Relaxed structures: K5AgO2Po

In K5AgO2Po, every Po atom was replaced by Se or Te. Each began in the structure of K5AgO2Po, and the atoms and the lattice relaxed within its symmetry.

K5AgO2Po (P4/mmm), relaxed in PBEsol (our DFT code):
{"group": "P4/mmm", "cell": {"a": 5.376, "c": 9.3}, "sites": [["Ag", "1b", 0, 0, 0.5], ["K", "1a", 0, 0, 0], ["K", "4i", 0, 0.5, 0.2608], ["O", "2g", 0, 0, 0.2853], ["Po", "1c", 0.5, 0.5, 0]]}

K5AgO2Po (P4/mmm), relaxed in AM05 (VASP):
{"group": "P4/mmm", "cell": {"a": 5.433, "c": 9.38}, "sites": [["Ag", "1b", 0, 0, 0.5], ["K", "1a", 0, 0, 0], ["K", "4i", 0, 0.5, 0.2606], ["O", "2g", 0, 0, 0.2869], ["Po", "1c", 0.5, 0.5, 0]]}

K5AgO2Po (P4/mmm), relaxed in HISS (our DFT code):
{"group": "P4/mmm", "cell": {"a": 5.39, "c": 9.447}, "sites": [["Ag", "1b", 0, 0, 0.5], ["K", "1a", 0, 0, 0], ["K", "4i", 0, 0.5, 0.2579], ["O", "2g", 0, 0, 0.2879], ["Po", "1c", 0.5, 0.5, 0]]}

K5AgO2Po (P4/mmm), relaxed in WC (SIESTA):
{"group": "P4/mmm", "cell": {"a": 5.344, "c": 9.317}, "sites": [["Ag", "1b", 0, 0, 0.5], ["K", "1a", 0, 0, 0], ["K", "4i", 0, 0.5, 0.2605], ["O", "2g", 0, 0, 0.2837], ["Po", "1c", 0.5, 0.5, 0]]}

K5AgO2Se (P4/mmm), relaxed in PBEsol (our DFT code):
{"group": "P4/mmm", "cell": {"a": 5.238, "c": 9.132}, "sites": [["Ag", "1b", 0, 0, 0.5], ["K", "1a", 0, 0, 0], ["K", "4i", 0, 0.5, 0.2461], ["O", "2g", 0, 0, 0.2816], ["Se", "1c", 0.5, 0.5, 0]]}

K5AgO2Se (P4/mmm), relaxed in r2SCAN (our DFT code):
{"group": "P4/mmm", "cell": {"a": 5.265, "c": 9.204}, "sites": [["Ag", "1b", 0, 0, 0.5], ["K", "1a", 0, 0, 0], ["K", "4i", 0, 0.5, 0.2456], ["O", "2g", 0, 0, 0.2819], ["Se", "1c", 0.5, 0.5, 0]]}

K5AgO2Se (P4/mmm), relaxed in AM05 (VASP):
{"group": "P4/mmm", "cell": {"a": 5.294, "c": 9.198}, "sites": [["Ag", "1b", 0, 0, 0.5], ["K", "1a", 0, 0, 0], ["K", "4i", 0, 0.5, 0.2466], ["O", "2g", 0, 0, 0.2828], ["Se", "1c", 0.5, 0.5, 0]]}

K5AgO2Se (P4/mmm), relaxed in HISS (our DFT code):
{"group": "P4/mmm", "cell": {"a": 5.245, "c": 9.253}, "sites": [["Ag", "1b", 0, 0, 0.5], ["K", "1a", 0, 0, 0], ["K", "4i", 0, 0.5, 0.243], ["O", "2g", 0, 0, 0.2834], ["Se", "1c", 0.5, 0.5, 0]]}

K5AgO2Se (P4/mmm), relaxed in WC (SIESTA):
{"group": "P4/mmm", "cell": {"a": 5.203, "c": 9.153}, "sites": [["Ag", "1b", 0, 0, 0.5], ["K", "1a", 0, 0, 0], ["K", "4i", 0, 0.5, 0.2458], ["O", "2g", 0, 0, 0.2801], ["Se", "1c", 0.5, 0.5, 0]]}

K5AgO2Te (P4/mmm), relaxed in HSE06 (our DFT code):
{"group": "P4/mmm", "cell": {"a": 5.378, "c": 9.399}, "sites": [["Ag", "1b", 0, 0, 0.5], ["K", "1a", 0, 0, 0], ["K", "4i", 0, 0.5, 0.2547], ["O", "2g", 0, 0, 0.2861], ["Te", "1c", 0.5, 0.5, 0]]}

K5AgO2Te (P4/mmm), relaxed in AM05 (VASP):
{"group": "P4/mmm", "cell": {"a": 5.394, "c": 9.327}, "sites": [["Ag", "1b", 0, 0, 0.5], ["K", "1a", 0, 0, 0], ["K", "4i", 0, 0.5, 0.2567], ["O", "2g", 0, 0, 0.2857], ["Te", "1c", 0.5, 0.5, 0]]}

K5AgO2Te (P4/mmm), relaxed in HISS (our DFT code):
{"group": "P4/mmm", "cell": {"a": 5.348, "c": 9.39}, "sites": [["Ag", "1b", 0, 0, 0.5], ["K", "1a", 0, 0, 0], ["K", "4i", 0, 0.5, 0.2539], ["O", "2g", 0, 0, 0.2867], ["Te", "1c", 0.5, 0.5, 0]]}

K5AgO2Se (P4/mmm), held on the lattice of K5AgO2Po, relaxed in HSE06 (our DFT code):
{"group": "P4/mmm", "cell": {"a": 5.422, "c": 9.455}, "sites": [["Ag", "1b", 0, 0, 0.5], ["K", "1a", 0, 0, 0], ["K", "4i", 0, 0.5, 0.2448], ["O", "2g", 0, 0, 0.2852], ["Se", "1c", 0.5, 0.5, 0]]}

K5AgO2Se (P4/mmm), held on the lattice of K5AgO2Po, relaxed in PBEsol (our DFT code):
{"group": "P4/mmm", "cell": {"a": 5.376, "c": 9.299}, "sites": [["Ag", "1b", 0, 0, 0.5], ["K", "1a", 0, 0, 0], ["K", "4i", 0, 0.5, 0.2467], ["O", "2g", 0, 0, 0.2837], ["Se", "1c", 0.5, 0.5, 0]]}

K5AgO2Se (P4/mmm), held on the lattice of K5AgO2Po, relaxed in r2SCAN (our DFT code):
{"group": "P4/mmm", "cell": {"a": 5.411, "c": 9.381}, "sites": [["Ag", "1b", 0, 0, 0.5], ["K", "1a", 0, 0, 0], ["K", "4i", 0, 0.5, 0.2462], ["O", "2g", 0, 0, 0.2839], ["Se", "1c", 0.5, 0.5, 0]]}

K5AgO2Se (P4/mmm), held on the lattice of K5AgO2Po, relaxed in AM05 (VASP):
{"group": "P4/mmm", "cell": {"a": 5.431, "c": 9.387}, "sites": [["Ag", "1b", 0, 0, 0.5], ["K", "1a", 0, 0, 0], ["K", "4i", 0, 0.5, 0.2473], ["O", "2g", 0, 0, 0.2853], ["Se", "1c", 0.5, 0.5, 0]]}

K5AgO2Se (P4/mmm), held on the lattice of K5AgO2Po, relaxed in HISS (our DFT code):
{"group": "P4/mmm", "cell": {"a": 5.391, "c": 9.442}, "sites": [["Ag", "1b", 0, 0, 0.5], ["K", "1a", 0, 0, 0], ["K", "4i", 0, 0.5, 0.2435], ["O", "2g", 0, 0, 0.2857], ["Se", "1c", 0.5, 0.5, 0]]}
